Relaxed structures from a DFT study of a free-standing (001) film of 6 cation layers cut from monoclinic (P21/c) HfO2; 2×1 cell, bare, doped with 2 Gd for Hf and 1 O vacancy per 53 Å² cell

They can include metastable forms, forms that only their symmetry keeps from distorting, and reference structures, such as a clean host or a free molecule. Many lattices were held, and may come from another functional. Learned potentials proposed many of the starting structures, and made any amorphous part.

A film (2 Gd, 22 Hf and 47 O atoms), relaxed in r2SCAN+rVV10:
71
Lattice="10.1736 0 0 0 5.1829 0 0 0 29.3" pbc="T T F"
O 4.004 1.533 7.018
O 9.088 1.534 7.002
O 1.22 4.19 7.36
O 6.298 4.191 7.36
Hf 2.782 0.255 7.926
Hf 7.866 0.259 7.914
Hf 0.047 2.782 8.161
Hf 5.131 2.787 8.171
O 1.553 1.568 8.667
O 6.636 1.567 8.668
O 3.552 3.888 9.082
O 8.641 3.89 9.064
O 3.919 1.222 9.585
O 9.008 1.226 9.56
O 0.772 3.519 10.095
O 5.861 3.53 10.102
Hf 2.448 2.387 10.485
Hf 7.536 2.386 10.471
Hf 4.686 4.97 10.878
Hf 9.779 4.976 10.857
O 1.257 0.937 11.231
O 6.326 0.952 11.245
O 3.109 3.888 11.819
O 8.197 3.89 11.799
O 8.664 1.363 12.108
O 3.575 1.371 12.154
O 0.34 4.305 12.747
O 5.422 4.294 12.778
Hf 2.037 0.238 13.089
Hf 7.122 0.246 13.075
Hf 4.234 2.829 13.528
Hf 9.336 2.823 13.477
O 0.859 1.718 13.803
O 5.916 1.705 13.842
O 7.762 3.927 14.445
O 2.682 3.938 14.476
O 8.254 1.272 14.678
O 3.164 1.257 14.759
O 10.087 3.497 15.34
O 4.975 3.498 15.455
Hf 1.597 2.384 15.697
Hf 6.7 2.397 15.675
Hf 8.926 4.99 16.075
Hf 3.783 4.984 16.169
O 0.435 0.907 16.406
O 5.474 0.921 16.464
O 2.267 3.832 17.095
O 7.329 3.908 17.056
O 7.836 1.387 17.241
O 2.713 1.321 17.363
O 9.704 4.264 17.884
Hf 6.329 0.281 18.265
O 4.502 4.361 18.253
Hf 1.162 0.207 18.363
Hf 8.477 2.877 18.686
Hf 3.287 2.761 18.782
O 10.07 1.637 19.039
O 4.983 1.56 19.167
O 6.821 3.97 19.621
O 1.939 3.995 19.708
O 7.474 1.345 19.82
O 2.265 1.326 19.959
O 9.202 3.739 20.437
Gd 3.951 0.088 20.638
O 4.151 3.131 20.944
Gd 0.528 2.333 21.029
Hf 6.063 2.501 20.991
Hf 7.916 5.039 21.346
O 5.841 0.659 21.721
O 9.439 0.882 22.026
O 7.13 3.47 22.298

A film (2 Gd, 22 Hf and 47 O atoms), relaxed in r2SCAN+rVV10:
71
Lattice="10.1736 0 0 0 5.1829 0 0 0 29.3" pbc="T T F"
O 4.065 1.524 6.98
O 9.143 1.528 6.984
O 1.267 4.186 7.33
O 6.36 4.182 7.342
Hf 2.838 0.248 7.887
Hf 7.925 0.25 7.897
Hf 0.101 2.778 8.138
Hf 5.188 2.773 8.142
O 1.612 1.564 8.629
O 6.696 1.559 8.646
O 3.609 3.878 9.037
O 8.694 3.883 9.054
O 3.978 1.212 9.541
O 9.065 1.218 9.547
O 0.829 3.516 10.066
O 5.908 3.505 10.087
Hf 2.506 2.382 10.442
Hf 7.592 2.376 10.457
Hf 4.747 4.969 10.843
Hf 9.829 4.962 10.839
O 1.305 0.935 11.198
O 6.399 0.926 11.213
O 3.169 3.883 11.769
O 8.246 3.879 11.795
O 3.634 1.364 12.095
O 8.72 1.356 12.108
O 0.398 4.282 12.72
O 5.464 4.322 12.766
Hf 2.092 0.232 13.038
Hf 7.178 0.241 13.07
Hf 4.309 2.81 13.473
Hf 9.375 2.824 13.475
O 0.887 1.696 13.785
O 6.019 1.743 13.781
O 2.745 3.925 14.405
O 7.81 3.927 14.456
O 3.22 1.254 14.672
O 8.315 1.262 14.707
O 10.143 3.528 15.339
O 5.011 3.421 15.417
Hf 1.656 2.396 15.625
Hf 6.764 2.381 15.686
Hf 3.871 4.976 16.069
Hf 8.943 4.972 16.111
O 5.629 0.816 16.326
O 0.425 0.965 16.43
O 2.309 3.859 16.988
O 7.399 3.867 17.089
O 2.766 1.337 17.236
O 7.905 1.375 17.327
O 9.721 4.281 17.997
O 4.575 4.384 18.031
Hf 6.358 0.221 18.253
Hf 1.168 0.32 18.276
Hf 3.433 2.796 18.565
O 5.126 1.724 18.838
Hf 8.536 2.819 18.825
O 0.002 1.678 19.199
O 1.993 4.044 19.519
O 6.841 3.882 19.664
O 2.442 1.345 19.852
O 7.426 1.261 19.915
O 4.056 3.247 20.641
O 9.252 3.641 20.72
Hf 5.819 2.302 20.8
Gd 1.016 2.809 21.016
Hf 3.329 5.067 20.972
Gd 7.628 4.814 21.539
O 5.167 0.553 21.561
O 1.927 4.586 22.175
O 6.797 3.036 22.32

A film (2 Gd, 22 Hf and 47 O atoms), relaxed in r2SCAN+rVV10:
71
Lattice="10.1736 0 0 0 5.1829 0 0 0 29.3" pbc="T T F"
O 9.144 1.548 6.979
O 4.049 1.551 6.983
O 1.261 4.208 7.35
O 6.345 4.21 7.334
Hf 2.832 0.274 7.898
Hf 7.919 0.27 7.887
Hf 0.092 2.794 8.145
Hf 5.18 2.8 8.14
O 1.605 1.586 8.644
O 6.694 1.588 8.627
O 8.685 3.899 9.041
O 3.598 3.904 9.057
O 3.973 1.238 9.544
O 9.06 1.231 9.537
O 0.809 3.519 10.097
O 5.907 3.533 10.069
Hf 7.588 2.402 10.44
Hf 2.5 2.397 10.457
Hf 4.735 4.982 10.84
Hf 9.828 4.992 10.846
O 1.312 0.94 11.208
O 6.388 0.952 11.195
O 3.151 3.899 11.798
O 8.248 3.903 11.776
O 3.631 1.376 12.103
O 8.717 1.389 12.084
O 5.478 4.301 12.721
O 0.362 4.356 12.779
Hf 7.177 0.248 13.033
Hf 2.088 0.262 13.068
Hf 4.286 2.84 13.475
Hf 9.386 2.832 13.474
O 5.974 1.712 13.783
O 0.929 1.777 13.768
O 7.818 3.944 14.423
O 2.717 3.944 14.457
O 8.31 1.267 14.64
O 3.221 1.276 14.697
O 5.051 3.536 15.336
O 10.078 3.428 15.433
Hf 6.747 2.407 15.617
Hf 1.664 2.402 15.674
Hf 3.841 4.977 16.107
Hf 8.967 5.023 16.071
O 0.551 0.821 16.311
O 5.514 0.957 16.411
O 7.381 3.898 17.033
O 2.281 3.885 17.089
O 7.883 1.399 17.163
O 2.805 1.384 17.3
O 4.64 4.222 17.96
O 9.618 4.485 18.075
Hf 6.32 0.215 18.19
Hf 1.243 0.272 18.279
Hf 8.526 2.851 18.626
O 0.067 1.845 18.816
Hf 3.369 2.824 18.771
O 4.99 1.526 19.132
O 7.465 1.325 19.599
O 1.807 3.94 19.652
O 6.937 3.984 19.674
O 2.329 1.317 19.885
Hf 5.952 2.435 20.628
O 4.23 3.484 20.716
Hf 0.726 2.399 20.841
O 9.05 3.188 20.754
Gd 8.322 0.126 21.234
Gd 2.646 4.878 21.512
O 0.279 0.601 21.56
O 6.532 1.249 22.055
O 1.72 3.185 22.321

A film (2 Gd, 22 Hf and 47 O atoms), relaxed in r2SCAN+rVV10:
71
Lattice="10.1736 0 0 0 5.1829 0 0 0 29.5" pbc="T T F"
O 3.787 1.468 7.023
O 8.875 1.466 7.02
O 1.031 4.113 7.317
O 6.112 4.116 7.327
Hf 2.562 0.195 7.928
Hf 7.649 0.196 7.927
Hf 10.022 2.735 8.148
Hf 4.931 2.734 8.154
O 1.313 1.482 8.698
O 6.401 1.484 8.697
O 3.361 3.835 9.065
O 8.451 3.837 9.059
O 3.691 1.175 9.591
O 8.779 1.179 9.591
O 0.615 3.536 10.029
O 5.694 3.527 10.046
Hf 2.231 2.339 10.49
Hf 7.314 2.333 10.49
Hf 4.487 4.917 10.863
Hf 9.579 4.915 10.854
O 0.986 0.969 11.31
O 6.074 0.959 11.307
O 2.918 3.846 11.806
O 8.009 3.839 11.795
O 3.35 1.312 12.15
O 8.427 1.297 12.158
O 0.21 4.13 12.665
O 5.279 4.151 12.696
Hf 1.824 0.183 13.101
Hf 6.896 0.182 13.109
Hf 4.039 2.771 13.523
Hf 9.123 2.779 13.489
O 0.515 1.493 13.968
O 5.627 1.523 13.974
O 7.575 3.859 14.438
O 2.501 3.882 14.47
O 2.937 1.261 14.709
O 8.013 1.219 14.761
O 9.969 3.612 15.25
O 4.906 3.612 15.339
Hf 1.341 2.331 15.706
Hf 6.486 2.326 15.747
Hf 8.699 4.921 16.133
Hf 3.65 4.969 16.14
O 10.115 1.179 16.793
O 5.037 1.301 16.767
O 2.343 1.117 17.131
O 2.112 3.731 17.087
O 7.282 3.712 17.057
O 7.575 1.186 17.352
O 9.709 4.045 17.812
O 4.32 4.43 18.039
Hf 1.097 0.038 18.341
Gd 3.725 2.373 18.297
Hf 8.651 2.464 18.49
Gd 6.216 0.029 18.756
O 10.135 1.376 19.4
O 7.788 3.89 19.652
O 2.474 1.046 19.785
O 5.199 1.866 19.851
O 7.752 1.397 20.23
O 0.615 4.029 20.279
O 5.321 4.444 20.911
Hf 1.236 2.197 21.017
Hf 9.083 5.152 20.984
Hf 6.702 2.98 21.301
Hf 4.316 0.982 21.409
O 10.151 1.196 22.081
O 2.849 2.175 22.097
O 8.114 4.005 22.222
O 5.703 1.765 22.48

A film (2 Gd, 22 Hf and 47 O atoms), relaxed in r2SCAN+rVV10:
71
Lattice="10.1736 0 0 0 5.1829 0 0 0 29.5" pbc="T T F"
O 3.977 1.435 7.024
O 9.054 1.438 7.034
O 1.203 4.09 7.338
O 6.295 4.085 7.34
Hf 2.748 0.164 7.93
Hf 7.83 0.165 7.94
Hf 0.026 2.704 8.164
Hf 5.114 2.7 8.162
O 1.506 1.462 8.688
O 6.585 1.454 8.707
O 3.542 3.803 9.066
O 8.627 3.807 9.079
O 3.879 1.143 9.593
O 8.961 1.147 9.606
O 0.779 3.478 10.059
O 5.869 3.485 10.062
Hf 2.413 2.299 10.491
Hf 7.495 2.3 10.506
Hf 4.669 4.885 10.867
Hf 9.75 4.877 10.868
O 1.186 0.9 11.28
O 6.266 0.915 11.312
O 3.101 3.806 11.801
O 8.18 3.799 11.819
O 3.533 1.275 12.161
O 8.615 1.258 12.184
O 0.364 4.132 12.699
O 5.45 4.139 12.712
Hf 2.002 0.149 13.099
Hf 7.077 0.154 13.126
Hf 9.324 2.737 13.512
Hf 4.211 2.751 13.516
O 0.758 1.526 13.907
O 5.833 1.539 13.947
O 2.68 3.85 14.449
O 7.766 3.836 14.476
O 3.122 1.201 14.756
O 8.177 1.194 14.807
O 10.142 3.515 15.301
O 5.056 3.555 15.327
Hf 6.643 2.339 15.723
Hf 1.558 2.243 15.763
Hf 3.75 4.905 16.137
Hf 8.933 4.879 16.124
O 0.242 0.96 16.57
O 5.367 1.063 16.663
O 2.31 3.698 17.032
O 7.29 3.83 17.118
O 2.695 1.139 17.347
O 7.782 1.294 17.516
O 9.673 3.933 17.856
O 4.66 4.206 17.957
Hf 6.258 0.097 18.285
Gd 1.194 5.111 18.498
Gd 3.504 2.614 18.783
Hf 8.456 2.762 18.812
O 9.977 1.429 19.44
O 5.11 1.214 19.667
O 7.1 4.051 19.77
O 1.967 3.608 19.963
O 7.562 1.546 20.441
O 2.399 1.103 20.572
O 9.555 3.739 20.566
Hf 0.738 2.28 20.922
O 4.56 3.693 20.943
Hf 4.142 0.391 21.166
Hf 8.507 0.008 21.366
Hf 6.274 2.794 21.414
O 9.902 1.106 22.226
O 5.249 1.381 22.414
O 7.319 4.067 22.476

A film (2 Gd, 22 Hf and 47 O atoms), relaxed in r2SCAN+rVV10:
71
Lattice="10.1736 0 0 0 5.1829 0 0 0 29.4" pbc="T T F"
O 3.961 1.456 6.986
O 9.056 1.454 6.975
O 1.202 4.102 7.289
O 6.283 4.107 7.287
Hf 2.736 0.183 7.891
Hf 7.827 0.182 7.881
Hf 0.02 2.718 8.113
Hf 5.106 2.722 8.115
O 6.585 1.48 8.64
O 1.491 1.471 8.659
O 3.534 3.825 9.03
O 8.622 3.821 9.017
O 8.959 1.16 9.545
O 3.867 1.165 9.558
O 0.776 3.504 10.012
O 5.859 3.497 10.01
Hf 7.493 2.317 10.443
Hf 2.402 2.318 10.457
Hf 4.657 4.896 10.82
Hf 9.75 4.903 10.819
O 6.266 0.919 11.233
O 1.173 0.933 11.264
O 3.087 3.817 11.771
O 8.181 3.824 11.752
O 3.522 1.275 12.136
O 8.614 1.292 12.114
O 5.444 4.149 12.651
O 0.356 4.156 12.664
Hf 1.984 0.171 13.077
Hf 7.082 0.166 13.052
Hf 4.23 2.754 13.464
Hf 9.291 2.768 13.468
O 5.838 1.542 13.861
O 0.738 1.555 13.899
O 2.672 3.853 14.428
O 7.76 3.867 14.402
O 8.201 1.218 14.709
O 3.083 1.211 14.758
O 5.048 3.531 15.253
O 10.136 3.572 15.279
Hf 6.637 2.259 15.716
Hf 1.549 2.355 15.675
Hf 3.838 4.895 16.076
Hf 8.829 4.921 16.09
O 5.322 0.976 16.522
O 0.273 1.079 16.616
O 7.389 3.714 16.986
O 2.195 3.844 17.07
O 7.774 1.154 17.301
O 2.688 1.307 17.465
O 4.578 3.948 17.809
O 9.741 4.219 17.908
Hf 1.163 0.112 18.238
Gd 6.273 5.127 18.452
Gd 8.582 2.631 18.738
Hf 3.361 2.775 18.761
O 4.88 1.442 19.391
O 0.007 1.222 19.62
O 2.001 4.059 19.72
O 7.041 3.62 19.918
O 2.459 1.55 20.382
O 7.471 1.113 20.53
O 4.454 3.75 20.518
Hf 5.811 2.291 20.876
O 9.634 3.699 20.891
Hf 9.213 0.397 21.117
Hf 3.403 0.016 21.316
Hf 1.174 2.799 21.361
O 4.794 1.119 22.177
O 0.152 1.384 22.363
O 2.218 4.071 22.425

A film (2 Gd, 22 Hf and 47 O atoms), relaxed in r2SCAN+rVV10:
71
Lattice="10.1736 0 0 0 5.1829 0 0 0 29.2" pbc="T T F"
O 3.833 1.491 6.989
O 8.905 1.498 6.984
O 1.074 4.143 7.27
O 6.164 4.136 7.272
Hf 2.6 0.224 7.89
Hf 7.683 0.226 7.891
Hf 4.977 2.768 8.109
Hf 10.062 2.769 8.103
O 1.348 1.512 8.652
O 6.425 1.499 8.677
O 3.411 3.867 9.017
O 8.497 3.874 9.021
O 3.723 1.208 9.566
O 8.81 1.215 9.555
O 0.659 3.567 9.977
O 5.753 3.581 9.982
Hf 2.261 2.364 10.456
Hf 7.344 2.359 10.461
Hf 4.528 4.94 10.82
Hf 9.614 4.941 10.804
O 1.026 0.986 11.26
O 6.086 1.018 11.308
O 2.971 3.863 11.751
O 8.048 3.868 11.764
O 3.377 1.317 12.15
O 8.46 1.325 12.117
O 0.255 4.146 12.597
O 5.351 4.131 12.62
Hf 1.844 0.196 13.064
Hf 6.936 0.208 13.086
Hf 4.11 2.789 13.475
Hf 9.154 2.813 13.45
O 0.556 1.538 13.894
O 5.633 1.484 14.004
O 2.581 3.894 14.394
O 7.636 3.9 14.434
O 8.055 1.279 14.691
O 2.926 1.254 14.766
O 4.994 3.665 15.22
O 10.09 3.718 15.172
Hf 1.356 2.346 15.663
Hf 6.517 2.336 15.749
Hf 3.67 4.924 16.068
Hf 8.794 4.991 16.088
O 10.098 1.384 16.658
O 4.969 1.299 16.774
O 2.249 3.637 17
O 7.433 3.692 17.066
O 7.546 1.129 17.2
O 2.44 1 17.444
O 4.581 4.044 17.75
O 9.831 4.299 17.829
Hf 3.726 2.358 18.319
Gd 8.98 2.353 18.383
Gd 6.262 5.124 18.523
Hf 1.384 4.873 18.674
O 5.265 1.709 19.431
O 0.233 1.158 19.598
O 2.6 3.485 19.586
O 7.733 1.164 20.137
O 2.689 0.932 20.239
O 0.238 3.82 20.341
O 5.313 4.044 20.503
Hf 9.213 0.074 21.054
Hf 1.45 2.402 21.122
Hf 6.293 2.359 21.061
O 7.84 3.739 21.34
Hf 3.849 4.96 21.38
O 0.182 1.221 22.191
O 5.087 1.205 22.158
O 2.655 3.605 22.216

A film (2 Gd, 22 Hf and 47 O atoms), relaxed in r2SCAN+rVV10:
71
Lattice="10.1736 0 0 0 5.1829 0 0 0 29.4" pbc="T T F"
O 3.963 1.552 6.988
O 9.024 1.561 7.006
O 1.175 4.216 7.311
O 6.28 4.198 7.301
Hf 2.727 0.286 7.894
Hf 7.805 0.284 7.912
Hf 0.001 2.826 8.134
Hf 5.095 2.819 8.126
O 1.491 1.592 8.645
O 6.553 1.562 8.693
O 3.522 3.919 9.023
O 8.605 3.93 9.05
O 3.859 1.259 9.558
O 8.937 1.269 9.578
O 0.75 3.589 10.035
O 5.858 3.624 10.019
Hf 2.397 2.426 10.454
Hf 7.47 2.421 10.478
Hf 4.654 5.011 10.834
Hf 9.73 5.001 10.838
O 1.18 1.007 11.225
O 6.222 1.067 11.318
O 3.084 3.943 11.75
O 8.156 3.921 11.788
O 3.52 1.417 12.128
O 8.583 1.376 12.145
O 5.441 4.237 12.678
O 0.333 4.268 12.682
Hf 1.996 0.265 13.048
Hf 7.05 0.272 13.11
Hf 4.209 2.867 13.503
Hf 9.28 2.859 13.466
O 0.742 1.659 13.826
O 5.774 1.598 14.014
O 7.722 3.94 14.439
O 2.686 3.978 14.382
O 3.109 1.342 14.71
O 8.164 1.29 14.751
O 10.067 3.574 15.287
O 5.077 3.729 15.355
Hf 1.504 2.365 15.66
Hf 6.65 2.422 15.762
Hf 8.868 4.988 16.098
Hf 3.797 5.091 16.108
O 0.262 0.986 16.503
O 5.243 1.436 16.856
O 2.295 3.831 16.903
O 7.377 3.853 17.094
O 2.522 1.229 17.206
O 7.864 1.336 17.385
O 9.783 4.11 17.892
O 4.377 4.623 18.08
Hf 1.269 0.035 18.296
Gd 6.375 0.058 18.524
Gd 3.671 2.579 18.45
Hf 8.743 2.642 18.725
O 0.106 1.439 19.216
O 2.103 3.764 19.559
O 7.337 3.689 19.806
O 2.496 1.09 20.042
O 7.616 1.201 20.248
O 4.772 3.342 20.361
O 9.754 3.569 20.548
Hf 1.083 2.311 20.996
Hf 3.436 4.706 20.973
Hf 6.316 2.477 21.229
Hf 8.588 4.897 21.346
O 5.067 0.814 21.352
O 10.039 0.969 21.939
O 2.327 3.519 22.096
O 7.367 3.701 22.412

A film (2 Gd, 22 Hf and 47 O atoms), relaxed in r2SCAN+rVV10:
71
Lattice="10.1736 0 0 0 5.1829 0 0 0 29.3" pbc="T T F"
O 3.667 1.447 7.021
O 8.521 1.542 7.162
O 0.744 4.193 7.315
O 5.948 4.107 7.411
Hf 2.35 0.224 7.899
Hf 7.362 0.254 8.116
Hf 4.729 2.733 8.193
Hf 9.779 2.815 8.186
O 1.101 1.56 8.641
O 3.125 3.78 8.867
O 6.082 1.452 9.049
O 8.241 3.911 9.186
O 3.464 1.171 9.561
O 8.534 1.267 9.724
O 0.413 3.617 10.031
O 5.577 3.781 10.142
Hf 2.039 2.442 10.408
Hf 7.172 2.514 10.672
Hf 9.426 5.029 10.93
Hf 4.472 0.034 10.956
O 0.856 1.022 11.288
O 2.914 3.958 11.598
O 5.701 1.553 11.772
O 7.887 3.997 11.936
O 3.125 1.413 12.023
O 8.384 1.482 12.26
O 0.181 4.178 12.679
Hf 1.811 0.171 13.046
O 4.982 4.527 12.973
Hf 4.139 2.69 13.217
Gd 6.907 0.307 13.465
Hf 9.225 2.809 13.626
O 0.634 1.548 13.944
O 2.717 3.784 14.274
O 5.615 2.272 14.511
O 3.063 1.258 14.557
O 7.841 3.887 14.779
O 8.321 1.34 15.062
O 0.144 3.647 15.312
Hf 1.68 2.376 15.645
Gd 4.037 4.917 15.85
Hf 6.87 2.358 16.121
Hf 9.138 4.962 16.282
O 6.013 0.533 16.437
O 0.626 0.963 16.636
O 2.61 3.636 17.027
O 7.871 3.678 17.311
O 3.126 1.099 17.398
O 5.294 3.469 17.39
O 8.067 1.138 17.751
O 10.166 4.068 17.998
Hf 1.562 0.084 18.369
Hf 6.469 5.009 18.377
Hf 3.846 2.6 18.598
Hf 8.985 2.669 18.907
O 5.464 1.365 19.17
O 0.436 1.494 19.305
O 2.529 3.879 19.556
O 7.626 3.992 19.757
O 2.801 1.246 20.114
O 5.041 3.785 20.106
O 7.935 1.402 20.493
O 9.973 3.6 20.665
Hf 1.282 2.34 21.126
Hf 6.327 2.452 21.09
Hf 3.726 4.919 21.132
Hf 8.718 4.938 21.411
O 5.096 1.09 21.871
O 0.151 0.97 22.012
O 2.597 3.62 22.102
O 7.365 3.743 22.279

A film (2 Gd, 22 Hf and 47 O atoms), relaxed in r2SCAN+rVV10:
71
Lattice="10.1736 0 0 0 5.1829 0 0 0 29.3" pbc="T T F"
O 3.887 1.479 7.016
O 9.006 1.467 7.009
O 6.238 4.114 7.252
O 1.141 4.125 7.354
Hf 2.669 0.218 7.944
Hf 7.768 0.185 7.89
Hf 5.059 2.755 8.109
Hf 10.126 2.734 8.158
O 6.51 1.479 8.645
O 1.421 1.496 8.727
O 8.569 3.838 9.024
O 3.488 3.85 9.06
O 3.791 1.201 9.598
O 8.887 1.159 9.572
O 5.856 3.577 9.952
O 0.702 3.517 10.095
Hf 7.4 2.305 10.456
Hf 2.351 2.368 10.509
Hf 4.622 4.915 10.815
Hf 9.696 4.946 10.871
O 1.129 0.967 11.333
O 6.148 1.001 11.277
O 8.218 3.734 11.773
O 2.97 3.918 11.803
O 8.607 1.239 12.106
O 3.481 1.374 12.205
O 5.36 4.045 12.537
O 0.314 4.245 12.865
Hf 1.986 0.243 13.141
Gd 7.008 0.078 13.223
Hf 9.307 2.656 13.333
Hf 4.191 2.813 13.53
O 0.775 1.725 13.932
O 5.866 1.773 14.041
O 2.779 4.023 14.528
O 8.311 3.83 14.723
O 3.226 1.331 14.868
O 8.269 1.321 14.911
O 5.319 3.903 15.24
Hf 6.711 2.472 15.767
Gd 1.609 2.476 15.907
Hf 3.964 5.076 16.169
Hf 8.866 5.093 16.282
O 0.507 0.662 16.513
O 5.528 1.15 16.72
O 7.456 3.862 17.215
O 2.569 3.964 17.222
O 2.794 1.331 17.616
O 7.932 1.264 17.558
O 9.999 3.812 17.677
O 4.861 4.162 17.98
Hf 1.302 0.102 18.41
Hf 6.342 0.214 18.513
Hf 3.599 2.823 18.819
Hf 8.653 2.775 18.805
O 0.034 1.46 19.226
O 5.149 1.589 19.364
O 2.085 3.882 19.728
O 7.221 3.964 19.731
O 2.402 1.241 20.301
O 7.491 1.299 20.294
O 9.629 3.684 20.477
O 4.506 3.694 20.629
Hf 0.878 2.384 21.124
Hf 5.934 2.397 21.213
Hf 3.226 4.939 21.428
Hf 8.355 4.929 21.352
O 9.851 1.032 21.974
O 4.734 1.041 22.061
O 1.983 3.642 22.291
O 7.143 3.669 22.29

A film (2 Gd, 22 Hf and 47 O atoms), relaxed in r2SCAN+rVV10:
71
Lattice="10.1736 0 0 0 5.1829 0 0 0 29.3" pbc="T T F"
O 3.891 1.427 6.992
O 8.925 1.456 7.013
O 1.096 4.101 7.286
O 6.208 4.076 7.296
Hf 2.647 0.165 7.892
Hf 7.712 0.179 7.924
Hf 5.02 2.704 8.123
Hf 10.096 2.723 8.122
O 1.401 1.474 8.635
O 6.45 1.433 8.741
O 3.438 3.778 8.996
O 8.535 3.835 9.046
O 3.77 1.112 9.562
O 8.838 1.181 9.586
O 0.697 3.52 10.002
O 5.787 3.543 10.012
Hf 2.329 2.328 10.429
Hf 7.377 2.326 10.504
Hf 9.655 4.906 10.811
Hf 4.577 4.897 10.871
O 1.065 0.967 11.235
O 6.101 1.01 11.411
O 3.038 3.8 11.728
O 8.083 3.856 11.77
O 3.445 1.249 12.112
O 8.491 1.326 12.149
O 0.257 4.19 12.646
O 5.442 4.02 12.721
Hf 1.855 0.231 13.05
Hf 7.005 0.175 13.136
Hf 4.15 2.669 13.493
Hf 9.24 2.783 13.469
O 0.625 1.61 13.899
O 5.589 1.141 14.23
O 2.629 3.927 14.295
O 7.752 3.926 14.457
O 2.877 1.349 14.606
O 8.227 1.243 14.744
O 10.126 3.664 15.29
O 4.738 3.158 15.443
Hf 1.616 2.547 15.689
Gd 6.734 2.528 15.823
Gd 3.967 5.141 15.872
Hf 9.041 5.104 16.132
O 0.42 1.154 16.602
O 2.382 3.999 17.035
O 7.573 4.084 17.21
O 2.852 1.503 17.386
O 7.833 1.394 17.561
O 9.958 4.261 17.944
O 4.927 4.453 17.855
Hf 1.403 0.316 18.336
Hf 6.541 0.174 18.635
Hf 3.675 2.997 18.574
Hf 8.793 2.884 18.738
O 5.329 1.79 18.97
O 0.098 1.609 19.248
O 2.2 4.013 19.59
O 7.299 3.861 19.775
O 2.463 1.321 20.131
O 7.479 1.178 20.357
O 4.602 3.775 20.433
O 9.656 3.678 20.586
Hf 0.93 2.386 21.093
Hf 5.997 2.469 21.078
Hf 3.269 4.965 21.244
Hf 8.413 4.914 21.455
O 4.763 1.097 21.825
O 9.936 1.028 21.991
O 2.089 3.669 22.178
O 7.126 3.65 22.308

A film (2 Gd, 22 Hf and 47 O atoms), relaxed in r2SCAN+rVV10:
71
Lattice="10.1736 0 0 0 5.1829 0 0 0 29.3" pbc="T T F"
O 3.852 1.528 7.049
O 9.01 1.488 7.009
O 6.173 4.177 7.329
O 1.132 4.148 7.389
Hf 7.757 0.224 7.899
Hf 2.654 0.246 7.977
Hf 10.118 2.747 8.178
Hf 5.011 2.787 8.166
O 6.519 1.55 8.64
O 1.414 1.516 8.777
O 8.532 3.837 8.993
O 3.442 3.886 9.118
O 3.807 1.233 9.626
O 8.892 1.178 9.564
O 0.676 3.541 10.148
O 5.774 3.56 10.053
Hf 7.409 2.382 10.418
Hf 2.363 2.404 10.556
Hf 4.582 4.968 10.898
Hf 9.73 5.014 10.9
O 6.206 0.983 11.262
O 1.119 1.029 11.387
O 8.163 3.862 11.715
O 3.011 3.923 11.868
O 8.527 1.322 12.068
O 3.471 1.389 12.205
O 5.42 4.234 12.703
O 0.222 4.393 12.946
Hf 7.002 0.259 13.103
Hf 1.946 0.354 13.263
Hf 9.199 2.761 13.311
Hf 4.167 2.864 13.575
O 5.837 1.668 13.896
O 0.698 1.856 13.964
O 7.889 3.959 14.382
O 2.719 4.061 14.529
O 8.208 1.453 14.678
O 3.211 1.359 14.82
O 5.125 3.666 15.315
Hf 6.703 2.47 15.747
Gd 1.604 2.496 15.998
Gd 8.997 5.071 16.092
Hf 3.947 5.079 16.2
O 0.836 0.516 16.438
O 5.617 1.022 16.591
O 7.516 3.762 17.131
O 2.697 3.872 17.266
O 7.985 1.268 17.477
O 2.939 1.27 17.633
O 10.168 3.662 17.632
O 4.946 4.157 17.984
Hf 1.4 0.016 18.398
Hf 6.482 0.157 18.444
Hf 8.76 2.707 18.742
Hf 3.733 2.775 18.832
O 0.123 1.357 19.178
O 5.323 1.571 19.291
O 2.213 3.831 19.742
O 7.36 3.931 19.666
O 7.638 1.254 20.247
O 2.527 1.192 20.298
O 9.764 3.623 20.42
O 4.628 3.623 20.634
Hf 1.005 2.338 21.106
Hf 6.08 2.335 21.171
Hf 8.501 4.879 21.293
Hf 3.343 4.876 21.418
O 9.986 0.974 21.944
O 4.879 0.975 22.007
O 7.292 3.615 22.231
O 2.098 3.582 22.291
